Relaxed structures: Fd-3m Si(110) on R-3m RbSmO2(10-14)

4 cells of Si(110) on 3 of RbSmO2(10-14), with [1-10] along [20-2-1]; the film is strained by +0.3% and −1.3% in the plane and +0.6% along its normal. The learned potential PET-MAD placed the film on the substrate, for up to three pairs of terminations. DFT then relaxed up to 6 Å on each side of the interface, with the rest of the substrate held and the rest of the film rigid, and the same atoms of each slab alone.

The interface (H8O42Rb21Si96Sm21), relaxed in r2SCAN+rVV10:
188
Lattice="0 7.7012 0 -10.7161 0 0 0 0 56" pbc="T T F"
Rb -10.707 5.52 7.476
Rb -7.135 5.52 7.476
Rb -3.563 5.52 7.476
O -8.933 0.279 7.727
O -5.361 0.279 7.727
O -1.789 0.279 7.727
Sm -7.147 1.642 7.968
Sm -3.575 1.642 7.968
Sm -0.003 1.642 7.968
O -8.93 3.217 8.072
O -5.358 3.217 8.072
O -1.786 3.217 8.072
O -7.144 1.851 10.124
O -3.572 1.851 10.124
O 0 1.851 10.124
Sm -8.932 3.369 10.331
Sm -5.36 3.369 10.331
Sm -1.788 3.369 10.331
Rb -8.926 7.115 10.345
Rb -5.354 7.115 10.345
Rb -1.782 7.115 10.345
O -7.145 4.831 10.616
O -3.573 4.831 10.616
O -0.001 4.831 10.616
O -8.93 3.377 12.647
O -5.358 3.377 12.647
O -1.786 3.377 12.647
Rb -7.144 1.074 12.886
Rb -3.572 1.074 12.886
Rb 0 1.074 12.886
Sm -7.144 4.925 12.886
Sm -3.572 4.925 12.886
Sm 0 4.925 12.886
O -8.93 6.472 13.126
O -5.358 6.472 13.126
O -1.786 6.472 13.126
O -7.144 5.033 15.259
O -3.572 5.033 15.259
O 0 5.033 15.259
Rb -8.93 2.731 15.498
Rb -5.358 2.731 15.498
Rb -1.786 2.731 15.498
Sm -8.93 6.581 15.498
Sm -5.358 6.581 15.498
Sm -1.786 6.581 15.498
O -7.144 0.428 15.738
O -3.572 0.428 15.738
O 0 0.428 15.738
O -8.93 6.69 17.872
O -5.358 6.69 17.872
O -1.786 6.69 17.872
Sm -7.144 0.537 18.111
Sm -3.572 0.537 18.111
Sm 0 0.537 18.111
Rb -7.144 4.387 18.111
Rb -3.572 4.387 18.111
Rb 0 4.387 18.111
O -8.93 2.085 18.35
O -5.358 2.085 18.35
O -1.786 2.085 18.35
O -7.174 0.627 20.449
O -10.698 0.63 20.458
O -3.581 0.627 20.468
Sm -8.93 2.177 20.718
Sm -1.796 2.153 20.688
Rb -1.845 5.964 20.705
Rb -8.896 6.09 20.688
Sm -5.372 2.132 20.759
O -10.693 3.731 20.992
Rb -5.334 6.085 20.955
O -3.602 3.625 21.098
O -7.178 3.795 21.086
O -1.709 2.159 22.982
O -5.498 2.307 23.037
O -8.922 2.305 23.054
Rb -10.589 7.687 23.237
Sm -0.12 3.747 23.337
O -1.869 5.103 23.258
Sm -3.457 3.503 23.443
Sm -7.202 3.677 23.377
Rb -3.253 7.471 23.566
O -5.364 5.376 23.812
Rb -7.248 0.274 24.463
O -9.074 5.232 24.534
Si -5.295 5.224 25.457
Si -4.107 1.547 26.124
Si -9.727 5.381 26.097
Si -5.849 3.168 26.245
Si -0.52 3.569 26.34
Si -0.467 7.305 26.292
Si -10.132 1.589 26.788
Si -4.944 7.066 26.843
Si -8.233 1.664 28.135
Si -8.361 5.506 28.058
Si -3.073 1.802 28.212
Si -6.958 3.642 28.237
Si -1.923 3.846 28.168
Si -3.26 5.863 28.213
Si -6.925 7.366 28.203
Si -1.682 7.597 28.278
Si -9.745 1.767 30.071
Si -0.445 3.725 30.071
Si -9.707 5.585 30.064
Si -4.381 1.722 30.157
Si -5.709 3.647 30.195
Si -4.42 5.6 30.214
Si -5.739 7.51 30.209
Si -0.333 7.516 30.168
Si -8.416 1.737 32.08
Si -3.058 1.737 32.08
Si -7.077 3.662 32.08
Si -1.719 3.662 32.08
Si -8.416 5.588 32.08
Si -3.058 5.588 32.08
Si -7.077 7.513 32.08
Si -1.719 7.513 32.08
Si -9.756 1.737 34.011
Si -4.398 1.737 34.011
Si -5.737 3.662 34.011
Si -0.379 3.662 34.011
Si -9.756 5.588 34.011
Si -4.398 5.588 34.011
Si -5.737 7.513 34.011
Si -0.379 7.513 34.011
Si -8.416 1.737 35.941
Si -3.058 1.737 35.941
Si -7.077 3.662 35.941
Si -1.719 3.662 35.941
Si -8.416 5.588 35.941
Si -3.058 5.588 35.941
Si -7.077 7.513 35.941
Si -1.719 7.513 35.941
Si -9.756 1.737 37.873
Si -4.398 1.737 37.873
Si -5.737 3.662 37.873
Si -0.379 3.662 37.873
Si -9.756 5.588 37.873
Si -4.398 5.588 37.873
Si -5.737 7.513 37.873
Si -0.379 7.513 37.873
Si -8.416 1.737 39.803
Si -3.058 1.737 39.803
Si -7.077 3.662 39.803
Si -1.719 3.662 39.803
Si -8.416 5.588 39.803
Si -3.058 5.588 39.803
Si -7.077 7.513 39.803
Si -1.719 7.513 39.803
Si -9.756 1.737 41.735
Si -4.398 1.737 41.735
Si -5.737 3.662 41.735
Si -0.379 3.662 41.735
Si -9.756 5.588 41.735
Si -4.398 5.588 41.735
Si -5.737 7.513 41.735
Si -0.379 7.513 41.735
Si -8.415 1.742 43.657
Si -3.057 1.742 43.657
Si -7.079 3.667 43.657
Si -1.72 3.667 43.657
Si -8.415 5.593 43.657
Si -3.057 5.593 43.657
Si -7.079 7.518 43.657
Si -1.72 7.518 43.657
Si -9.756 1.745 45.581
Si -4.398 1.745 45.581
Si -5.738 3.669 45.581
Si -0.38 3.669 45.581
Si -9.756 5.595 45.581
Si -4.398 5.595 45.581
Si -5.738 7.52 45.581
Si -0.38 7.52 45.581
Si -8.41 1.749 47.496
Si -3.052 1.749 47.496
Si -7.086 3.675 47.496
Si -1.728 3.675 47.496
Si -8.41 5.599 47.496
Si -3.052 5.599 47.496
Si -7.086 7.526 47.496
Si -1.728 7.526 47.496
H -9.297 1.749 48.7
H -3.939 1.749 48.7
H -6.199 3.677 48.699
H -0.841 3.677 48.699
H -9.297 5.6 48.7
H -3.939 5.6 48.7
H -6.199 7.527 48.699
H -0.841 7.527 48.699

The strained slab of Fd-3m Si(110) alone (H8Si96), relaxed in r2SCAN+rVV10:
104
Lattice="0 7.7012 0 -10.7161 0 0 0 0 35.84" pbc="T T F"
Si -5.978 3.589 6.587
Si -0.62 3.589 6.588
Si -5.978 7.439 6.587
Si -0.62 7.439 6.587
Si -10.207 1.664 7.293
Si -4.849 1.664 7.293
Si -10.207 5.514 7.293
Si -4.849 5.514 7.293
Si -7.095 3.587 8.698
Si -1.737 3.587 8.698
Si -7.095 7.438 8.698
Si -1.737 7.438 8.698
Si -8.433 1.662 8.766
Si -3.075 1.662 8.766
Si -8.433 5.512 8.766
Si -3.075 5.512 8.766
Si -9.806 1.662 10.699
Si -4.448 1.662 10.699
Si -5.798 3.587 10.67
Si -0.439 3.587 10.67
Si -9.806 5.513 10.699
Si -4.448 5.513 10.699
Si -5.798 7.438 10.67
Si -0.44 7.438 10.67
Si -8.457 1.662 12.622
Si -3.099 1.662 12.622
Si -7.117 3.587 12.622
Si -1.759 3.587 12.622
Si -8.457 5.512 12.622
Si -3.099 5.512 12.622
Si -7.117 7.437 12.622
Si -1.759 7.437 12.622
Si -9.796 1.662 14.553
Si -4.438 1.662 14.553
Si -5.778 3.587 14.553
Si -0.42 3.587 14.553
Si -9.796 5.512 14.553
Si -4.438 5.512 14.553
Si -5.778 7.437 14.553
Si -0.42 7.437 14.553
Si -8.457 1.662 16.484
Si -3.099 1.662 16.484
Si -7.117 3.587 16.484
Si -1.759 3.587 16.484
Si -8.457 5.512 16.484
Si -3.099 5.512 16.484
Si -7.117 7.437 16.484
Si -1.759 7.437 16.484
Si -9.796 1.662 18.415
Si -4.438 1.662 18.415
Si -5.778 3.587 18.415
Si -0.42 3.587 18.415
Si -9.796 5.512 18.415
Si -4.438 5.512 18.415
Si -5.778 7.437 18.415
Si -0.42 7.437 18.415
Si -8.457 1.662 20.346
Si -3.099 1.662 20.346
Si -7.117 3.587 20.346
Si -1.759 3.587 20.346
Si -8.457 5.512 20.346
Si -3.099 5.512 20.346
Si -7.117 7.437 20.346
Si -1.759 7.437 20.346
Si -9.796 1.662 22.277
Si -4.438 1.662 22.277
Si -5.778 3.587 22.277
Si -0.42 3.587 22.277
Si -9.796 5.512 22.277
Si -4.438 5.512 22.277
Si -5.778 7.437 22.277
Si -0.42 7.437 22.277
Si -8.456 1.667 24.2
Si -3.098 1.667 24.2
Si -7.119 3.592 24.2
Si -1.761 3.592 24.2
Si -8.456 5.517 24.2
Si -3.098 5.517 24.2
Si -7.119 7.442 24.2
Si -1.761 7.442 24.2
Si -9.796 1.669 26.123
Si -4.438 1.669 26.123
Si -5.779 3.594 26.124
Si -0.421 3.594 26.124
Si -9.796 5.52 26.123
Si -4.438 5.52 26.123
Si -5.779 7.444 26.124
Si -0.421 7.444 26.124
Si -8.45 1.673 28.039
Si -3.092 1.673 28.039
Si -7.126 3.599 28.039
Si -1.768 3.599 28.039
Si -8.45 5.524 28.039
Si -3.092 5.524 28.039
Si -7.126 7.45 28.039
Si -1.768 7.45 28.039
H -9.337 1.674 29.242
H -3.979 1.674 29.242
H -6.239 3.601 29.242
H -0.881 3.601 29.242
H -9.337 5.524 29.242
H -3.979 5.524 29.242
H -6.239 7.452 29.242
H -0.881 7.452 29.242
